Relaxed surfaces of MgCN2 (C2/m)

Miller indices refer to the conventional cell with roughly a = 17.7 Å, b = 13.0 Å, c = 6.0 Å, beta = 96.4°. A slab's termination, or an adsorbate's site, needn't be the most stable one. Unless it was free, the lattice is the bulk crystal's, which may come from another functional.

A (110) slab (15 C, 15 Mg and 30 N atoms), relaxed in r2SCAN+rVV10 with the first 32 atoms held:
60
Lattice="6.1322 0 0 1.0268 10.7831 0 0 0 23.1671" pbc="T T F"
N 4.062 5.482 9.847
N 1.45 10.774 9.762
N 2.251 2.767 9.851
N 5.86 8.17 10.088
Mg 2.509 0.585 10.221
C 5.568 0.572 10.211
C 1.25 3.32 10.289
Mg 4.319 3.315 10.298
C 3.066 6.045 10.279
Mg 6.132 6.052 10.271
C 4.806 8.704 10.343
Mg 1.699 8.724 10.467
N 3.734 9.251 10.64
N 4.595 1.155 10.661
N 6.382 3.871 10.726
N 2.07 6.606 10.715
N 2.251 0.777 12.426
N 4.058 3.466 12.448
N 5.883 6.161 12.496
N 1.549 8.856 12.581
Mg 4.319 1.348 12.843
C 1.25 1.341 12.851
C 3.066 4.032 12.885
Mg 6.132 4.032 12.885
Mg 1.813 6.716 12.926
C 4.882 6.723 12.919
Mg 3.579 9.423 12.885
C 6.646 9.423 12.885
N 5.61 9.991 13.189
N 0.25 1.903 13.274
N 2.074 4.597 13.322
N 3.881 7.287 13.344
N 0.535 2.308 7.216
N 5.901 10.504 7.202
N 2.405 4.907 7.305
C 3.785 0.079 7.543
C 5.604 2.712 7.623
Mg 0.616 0.284 7.667
Mg 2.489 2.727 7.742
C 1.301 5.323 7.652
Mg 4.365 5.183 7.824
N 2.654 0.496 7.922
N 6.333 5.697 8.043
N 4.523 3.121 8.058
N 4.134 1.456 15.132
N 5.933 4.151 15.182
N 1.608 6.844 15.217
N 3.398 9.556 15.181
Mg 6.222 2.015 15.382
Mg 1.892 4.706 15.431
Mg 3.691 7.409 15.437
Mg 5.469 10.107 15.356
C 3.104 2.04 15.497
C 4.904 4.741 15.543
C 6.707 7.446 15.539
C 2.355 10.142 15.499
N 2.09 2.618 15.828
N 5.689 8.04 15.827
N 1.324 10.716 15.781
N 3.891 5.322 15.873

A (100) slab (30 C, 30 Mg and 60 N atoms), relaxed in r2SCAN+rVV10:
120
Lattice="6.1322 0 0 0 13.1871 0 0 0 31.3846" pbc="T T F"
N 4.767 2.769 6.934
Mg 1.342 3.118 7.046
N 3.717 3.101 7.374
C 2.405 8.774 7.414
C 5.136 6.749 7.542
Mg 1.255 6.88 7.77
N 4.074 6.463 7.944
N 3.082 9.585 7.911
N 1.447 4.862 8.32
N 1.295 1.772 8.631
Mg 3.527 4.627 8.94
N 1.231 11.577 8.9
C 0.434 4.688 9.039
C 0.228 1.623 9.204
Mg 3.229 1.644 9.414
Mg 3.155 11.316 9.416
C 0.147 11.507 9.388
N 5.55 4.54 9.664
Mg 3.407 8.2 9.682
N 5.296 1.513 9.819
N 1.492 7.417 9.794
C 0.356 7.83 10.04
N 5.152 11.458 9.953
N 5.357 8.232 10.238
N 3.094 3.405 10.612
N 3.002 0.009 10.681
N 3.011 9.827 10.927
C 2.093 3.368 11.327
Mg 5.083 13.135 11.331
Mg 5.164 3.302 11.35
C 2.006 13.18 11.392
Mg 5.08 9.941 11.533
C 1.989 9.89 11.591
N 1.109 3.312 12.042
N 1.018 13.164 12.109
N 0.974 9.954 12.259
N 4.881 1.659 12.767
N 4.883 4.807 12.865
N 4.809 11.656 12.939
N 4.802 8.532 13.165
Mg 0.806 1.63 13.51
C 3.885 1.649 13.481
C 3.835 4.947 13.458
Mg 0.722 4.852 13.57
Mg 0.74 11.633 13.637
C 3.811 11.62 13.641
C 3.734 8.408 13.707
Mg 0.632 8.465 13.776
N 2.77 5.056 14.084
N 2.89 1.638 14.195
N 2.646 8.308 14.289
N 2.809 11.582 14.349
N 0.577 3.25 14.944
N 0.426 6.587 14.86
N 0.505 0.089 15.056
N 0.468 10.071 15.173
Mg 2.607 3.354 15.586
C 5.674 3.364 15.58
Mg 2.512 6.63 15.607
C 5.573 6.632 15.594
Mg 2.593 0.037 15.777
C 5.665 0.038 15.791
Mg 2.499 9.948 15.798
C 5.564 9.958 15.805
N 4.638 3.478 16.212
N 4.6 6.683 16.329
N 4.528 9.844 16.44
N 4.679 13.181 16.524
N 2.296 4.989 17.036
N 2.46 1.714 17.095
N 2.216 8.232 17.19
N 2.335 11.649 17.3
Mg 4.474 1.871 17.609
C 1.371 1.815 17.677
C 1.294 5.026 17.744
Mg 4.365 5.039 17.748
Mg 4.384 11.446 17.815
C 1.22 8.243 17.904
Mg 4.3 8.224 17.874
C 1.27 11.54 17.927
N 0.303 1.939 18.22
N 0.296 5.063 18.446
N 0.222 11.401 18.52
N 0.224 8.252 18.618
N 4.132 3.361 19.125
N 4.088 6.57 19.276
N 3.997 9.905 19.343
C 3.117 3.296 19.794
Mg 0.025 3.347 19.852
C 3.1 6.586 19.993
Mg 6.074 9.896 20.034
Mg 0.023 6.541 20.054
C 3.012 9.962 20.058
N 2.095 3.234 20.458
N 2.104 6.603 20.704
N 2.012 9.998 20.773
N 5.881 1.638 21.146
C 4.75 1.237 21.344
N 6.086 4.865 21.432
N 3.613 0.823 21.59
N 5.942 8.107 21.566
Mg 1.698 1.606 21.702
N 5.688 11.134 21.72
Mg 1.95 4.722 21.968
C 4.958 4.913 21.997
Mg 1.877 8.237 21.971
C 4.878 8.216 22.181
C 4.671 11.281 22.346
Mg 1.578 11.22 22.445
N 3.874 4.984 22.484
N 3.811 8.365 22.754
N 3.658 11.456 23.065
N 1.032 13.057 23.441
N 2.023 2.992 23.474
Mg 3.851 0.286 23.615
C 6.101 0.156 23.843
C 2.7 2.18 23.971
N 1.389 9.695 24.011
Mg 3.764 9.712 24.339
N 0.338 9.362 24.451

A (110) slab (15 C, 15 Mg and 30 N atoms), relaxed in r2SCAN+rVV10 with the first 28 atoms held:
60
Lattice="6.1322 0 0 1.0268 10.7831 0 0 0 23.0549" pbc="T T F"
N 0.522 2.234 9.746
N 5.86 10.433 9.711
N 2.398 4.888 9.82
C 3.779 0.031 10.163
Mg 0.673 0.157 10.152
Mg 2.553 2.672 10.219
C 5.619 2.672 10.219
Mg 4.433 5.187 10.286
C 1.327 5.313 10.274
N 2.707 0.456 10.618
N 4.583 3.11 10.691
N 6.404 5.694 10.726
N 1.45 10.774 12.314
N 2.251 2.767 12.402
N 4.062 5.482 12.398
N 5.86 8.17 12.64
Mg 2.509 0.585 12.772
C 5.568 0.572 12.763
C 1.25 3.32 12.841
Mg 4.319 3.315 12.849
C 3.066 6.045 12.83
Mg 6.132 6.052 12.822
C 4.806 8.704 12.895
Mg 1.699 8.724 13.019
N 4.595 1.155 13.213
N 3.734 9.251 13.191
N 6.382 3.871 13.278
N 2.07 6.606 13.267
N 2.391 6.793 7.057
C 1.327 7.405 7.056
N 6.393 8.014 7.069
N 4.845 1.425 7.151
N 0.489 4.175 7.318
Mg 4.385 7.408 7.291
N 4.033 9.442 7.436
C 3.84 2.014 7.496
Mg 0.703 2.065 7.64
Mg 6.066 10.078 7.641
Mg 2.52 4.793 7.735
C 5.65 4.795 7.684
C 3.023 10.057 7.695
N 2.817 2.614 7.874
N 2 10.689 7.982
N 4.646 5.422 8.078
N 2.313 0.745 15.068
N 4.117 3.427 15.105
N 5.933 6.116 15.179
N 1.565 8.836 15.227
Mg 4.402 1.295 15.327
Mg 3.651 9.385 15.336
C 1.284 1.326 15.439
Mg 6.21 3.987 15.372
Mg 1.877 6.674 15.397
C 3.091 4.016 15.475
C 4.897 6.716 15.492
C 6.652 9.427 15.531
N 0.268 1.898 15.779
N 2.082 4.596 15.814
N 3.874 7.307 15.772
N 5.623 10.01 15.796
